Relaxed structures: Fm-3m BaF2(111) on F-43m AlSb(111)B

4 cells of BaF2(111) on 4 of AlSb(111)B, with [1-10] along [10-1]; the film is strained by +0.2% and +0.2% in the plane and +0.0% along its normal. The learned potential PET-MAD placed the film on the substrate, for up to three pairs of terminations. DFT then relaxed up to 6 Å on each side of the interface, with the rest of the substrate held and the rest of the film rigid, and the same atoms of each slab alone.

The interface (28 Al, 24 Ba, 48 F and 28 Sb atoms), relaxed in r2SCAN+rVV10:
128
Lattice="8.7189 0 0 4.3594 7.5508 0 0 0 57.6" pbc="T T F"
Sb 4.366 0.295 6.707
Al 8.725 2.696 6.749
Sb 2.45 3.615 6.705
Sb 6.287 3.62 6.707
Al 6.704 6.192 6.747
Al 10.739 6.187 6.753
Sb 4.363 7.543 6.84
Al 4.37 0.004 9.393
Al 2.187 3.78 9.391
Al 6.548 3.781 9.392
Al 0.009 0.005 9.548
Sb 8.728 5.04 10.333
Sb 2.207 1.273 10.357
Sb 6.532 1.274 10.356
Sb 4.367 5.019 10.356
Al 2.18 1.258 13.011
Al 6.539 1.258 13.011
Al 4.359 5.034 13.011
Al 8.719 5.034 13.011
Sb 4.359 2.517 13.901
Sb 8.719 2.517 13.901
Sb 6.539 6.292 13.901
Sb 10.899 6.292 13.901
Al 4.359 2.517 16.57
Al 8.719 2.517 16.57
Al 6.539 6.292 16.57
Al 10.899 6.292 16.57
Sb 0 0 17.46
Sb 4.359 0 17.46
Sb 2.18 3.775 17.46
Sb 6.539 3.775 17.46
Al 0 0 20.13
Al 4.359 0 20.13
Al 2.18 3.775 20.13
Al 6.539 3.775 20.13
Sb 2.18 1.258 21.02
Sb 6.539 1.258 21.02
Sb 4.359 5.034 21.02
Sb 8.719 5.034 21.02
Al 2.18 1.258 23.689
Al 6.539 1.258 23.689
Al 4.359 5.034 23.689
Al 8.719 5.034 23.689
Sb 6.54 6.293 24.303
Sb 4.368 2.514 24.658
Sb 8.714 2.514 24.66
Sb 10.9 6.301 24.659
Al 6.533 6.289 26.839
Al 4.244 2.592 27.377
Al 8.863 2.6 27.378
Al 10.906 6.155 27.377
Sb 6.552 3.876 28.189
Sb 4.453 7.511 28.19
Sb 8.636 7.503 28.174
Sb 2.197 3.785 28.522
Al 6.548 6.297 29.434
F 6.544 6.294 31.173
F 4.375 2.508 31.634
F 8.708 2.509 31.632
F 10.9 6.307 31.635
Ba 2.182 3.775 32.208
Ba 4.437 0.043 32.293
Ba 8.646 0.042 32.291
Ba 6.541 3.688 32.291
F 2.181 1.145 33.148
F 4.459 5.089 33.147
F 8.623 5.089 33.148
F 6.542 1.258 33.228
F 4.374 0.007 34.932
F 8.707 0.007 34.931
F 2.182 3.775 34.885
F 6.541 3.759 34.931
Ba 2.181 1.257 35.801
Ba 4.361 5.033 35.8
Ba 8.72 5.033 35.801
Ba 6.541 1.258 35.857
F 4.361 2.516 36.711
F 8.721 2.516 36.711
F 6.541 6.291 36.711
F 10.9 6.291 36.711
F 2.182 1.258 38.487
F 6.541 1.258 38.487
F 4.361 5.033 38.487
F 8.721 5.033 38.487
Ba 4.361 2.516 39.375
Ba 8.721 2.516 39.375
Ba 6.541 6.291 39.375
Ba 10.9 6.291 39.375
F 2.182 3.774 40.263
F 6.541 3.774 40.263
F 4.361 7.55 40.263
F 8.721 7.55 40.263
F 4.361 2.516 42.039
F 8.721 2.516 42.039
F 6.541 6.291 42.039
F 10.9 6.291 42.039
Ba 2.182 3.774 42.927
Ba 6.541 3.774 42.927
Ba 4.361 7.55 42.927
Ba 8.721 7.55 42.927
F 2.182 1.258 43.816
F 6.541 1.258 43.816
F 4.361 5.033 43.816
F 8.721 5.033 43.816
F 2.182 3.774 45.592
F 6.541 3.774 45.592
F 4.361 7.55 45.592
F 8.721 7.55 45.592
Ba 2.177 1.258 46.491
Ba 6.536 1.258 46.491
Ba 4.357 5.033 46.491
Ba 8.716 5.033 46.491
F 4.362 2.514 47.397
F 8.721 2.514 47.397
F 6.542 6.29 47.397
F 10.901 6.29 47.397
F 2.181 1.261 49.136
F 6.54 1.261 49.136
F 4.36 5.037 49.136
F 8.72 5.037 49.136
Ba 4.358 2.521 50.039
Ba 8.718 2.521 50.039
Ba 6.538 6.297 50.039
Ba 10.897 6.297 50.039
F 0.002 0.001 50.86
F 4.362 0.001 50.86
F 2.182 3.776 50.86
F 6.541 3.776 50.86

The strained slab of Fm-3m BaF2(111) alone (24 Ba and 48 F atoms), relaxed in r2SCAN+rVV10:
72
Lattice="8.7189 0 0 4.3594 7.5508 0 0 0 33.6" pbc="T T F"
F 4.365 2.515 7.094
F 8.722 2.512 7.093
F 6.543 6.289 7.094
F 10.902 6.29 7.093
Ba 2.181 3.77 7.912
Ba 6.542 3.769 7.913
Ba 4.361 7.544 7.913
Ba 8.72 7.546 7.913
F 2.184 1.252 8.815
F 6.542 1.252 8.817
F 4.363 5.029 8.818
F 8.722 5.028 8.817
F 0.005 -0.001 10.554
F 4.363 0 10.553
F 2.185 3.774 10.554
F 6.545 3.775 10.553
Ba 2.181 1.256 11.46
Ba 6.54 1.255 11.46
Ba 4.362 5.03 11.461
Ba 8.721 5.031 11.461
F 4.363 2.515 12.358
F 8.722 2.515 12.358
F 6.543 6.29 12.358
F 10.902 6.29 12.358
F 2.183 1.256 14.134
F 6.543 1.256 14.134
F 4.363 5.032 14.134
F 8.722 5.032 14.134
Ba 4.363 2.515 15.023
Ba 8.722 2.515 15.023
Ba 6.543 6.29 15.023
Ba 10.902 6.29 15.023
F 2.183 3.773 15.911
F 6.543 3.773 15.911
F 4.363 7.549 15.911
F 8.722 7.549 15.911
F 4.363 2.515 17.687
F 8.722 2.515 17.687
F 6.543 6.29 17.687
F 10.902 6.29 17.687
Ba 2.183 3.773 18.575
Ba 6.543 3.773 18.575
Ba 4.363 7.549 18.575
Ba 8.722 7.549 18.575
F 2.183 1.256 19.463
F 6.543 1.256 19.463
F 4.363 5.032 19.463
F 8.722 5.032 19.463
F 2.183 3.773 21.239
F 6.543 3.773 21.239
F 4.363 7.549 21.239
F 8.722 7.549 21.239
Ba 2.179 1.257 22.138
Ba 6.538 1.257 22.138
Ba 4.358 5.032 22.138
Ba 8.718 5.032 22.138
F 4.364 2.513 23.045
F 8.723 2.513 23.045
F 6.543 6.288 23.045
F 10.903 6.288 23.045
F 2.182 1.26 24.783
F 6.542 1.26 24.783
F 4.362 5.035 24.783
F 8.722 5.035 24.783
Ba 4.36 2.52 25.687
Ba 8.719 2.52 25.687
Ba 6.54 6.296 25.687
Ba 10.899 6.296 25.687
F 0.004 0 26.508
F 4.363 0 26.508
F 2.184 3.775 26.508
F 6.543 3.775 26.508

The interface (28 Al, 24 Ba, 48 F and 28 Sb atoms), relaxed in r2SCAN+rVV10:
128
Lattice="8.7189 0 0 4.3594 7.5508 0 0 0 60.48" pbc="T T F"
Sb 10.893 6.286 7.094
Al 10.906 4.044 8.789
Al 8.959 7.416 8.79
Al 12.836 7.406 8.78
Sb 2.177 1.254 9.314
Al 6.551 3.777 9.721
Sb 6.549 1.226 10.01
Sb 4.338 5.048 10.012
Sb 8.759 5.053 10.014
Al 2.179 1.258 12.279
Al 6.539 1.267 12.647
Al 4.367 5.029 12.649
Al 8.71 5.029 12.651
Sb 4.359 2.517 13.429
Sb 8.719 2.517 13.429
Sb 6.539 6.292 13.429
Sb 10.899 6.292 13.429
Al 4.359 2.517 16.099
Al 8.719 2.517 16.099
Al 6.539 6.292 16.099
Al 10.899 6.292 16.099
Sb 0 0 16.989
Sb 4.359 0 16.989
Sb 2.18 3.775 16.989
Sb 6.539 3.775 16.989
Al 0 0 19.658
Al 4.359 0 19.658
Al 2.18 3.775 19.658
Al 6.539 3.775 19.658
Sb 2.18 1.258 20.548
Sb 6.539 1.258 20.548
Sb 4.359 5.034 20.548
Sb 8.719 5.034 20.548
Al 2.18 1.258 23.218
Al 6.539 1.258 23.218
Al 4.359 5.034 23.218
Al 8.719 5.034 23.218
Sb 4.359 2.517 24.108
Sb 8.719 2.517 24.108
Sb 6.539 6.292 24.108
Sb 10.899 6.292 24.108
Al 4.369 2.517 26.773
Al 8.703 2.52 26.773
Al 6.538 6.269 26.773
Al 10.899 6.288 26.794
Sb 6.535 3.767 27.624
Sb 0.034 0.014 27.678
Sb 4.326 0.011 27.679
Sb 2.177 3.734 27.678
Al 12.499 7.206 30.247
Al 6.53 3.76 30.266
Al 10.896 4.428 30.252
Al 9.287 7.21 30.253
Sb 6.541 1.332 31.458
Sb 4.435 4.984 31.458
Sb 8.632 4.975 31.455
F 4.336 2.464 33.92
F 8.71 2.464 33.931
F 6.523 6.246 33.932
F 10.883 6.243 34.016
Ba 2.163 3.729 34.756
Ba 6.522 3.723 34.791
Ba 4.338 7.497 34.758
Ba 8.707 7.497 34.757
F 2.164 1.207 35.659
F 6.521 1.22 35.671
F 4.354 4.974 35.67
F 8.691 4.976 35.67
F 2.161 3.721 37.393
F 6.521 3.72 37.407
F 4.34 7.495 37.393
F 8.701 7.495 37.393
Ba 2.161 1.203 38.304
Ba 6.521 1.201 38.312
Ba 4.339 4.98 38.311
Ba 8.703 4.98 38.311
F 4.341 2.462 39.198
F 8.7 2.462 39.198
F 6.521 6.237 39.198
F 10.88 6.237 39.198
F 2.161 1.203 40.975
F 6.521 1.203 40.975
F 4.341 4.979 40.975
F 8.7 4.979 40.975
Ba 4.341 2.462 41.863
Ba 8.7 2.462 41.863
Ba 6.521 6.237 41.863
Ba 10.88 6.237 41.863
F 2.161 3.72 42.751
F 6.521 3.72 42.751
F 4.341 7.495 42.751
F 8.7 7.495 42.751
F 4.341 2.462 44.527
F 8.7 2.462 44.527
F 6.521 6.237 44.527
F 10.88 6.237 44.527
Ba 2.161 3.72 45.415
Ba 6.521 3.72 45.415
Ba 4.341 7.495 45.415
Ba 8.7 7.495 45.415
F 2.161 1.203 46.303
F 6.521 1.203 46.303
F 4.341 4.979 46.303
F 8.7 4.979 46.303
F 2.161 3.72 48.08
F 6.521 3.72 48.08
F 4.341 7.495 48.08
F 8.7 7.495 48.08
Ba 2.157 1.204 48.979
Ba 6.516 1.204 48.979
Ba 4.336 4.979 48.979
Ba 8.696 4.979 48.979
F 4.342 2.46 49.885
F 8.701 2.46 49.885
F 6.521 6.235 49.885
F 10.881 6.235 49.885
F 2.16 1.207 51.623
F 6.52 1.207 51.623
F 4.34 4.982 51.623
F 8.7 4.982 51.623
Ba 4.338 2.467 52.527
Ba 8.697 2.467 52.527
Ba 6.518 6.242 52.527
Ba 10.877 6.242 52.527
F 2.162 3.722 53.348
F 6.521 3.722 53.348
F 4.341 7.497 53.348
F 8.701 7.497 53.348
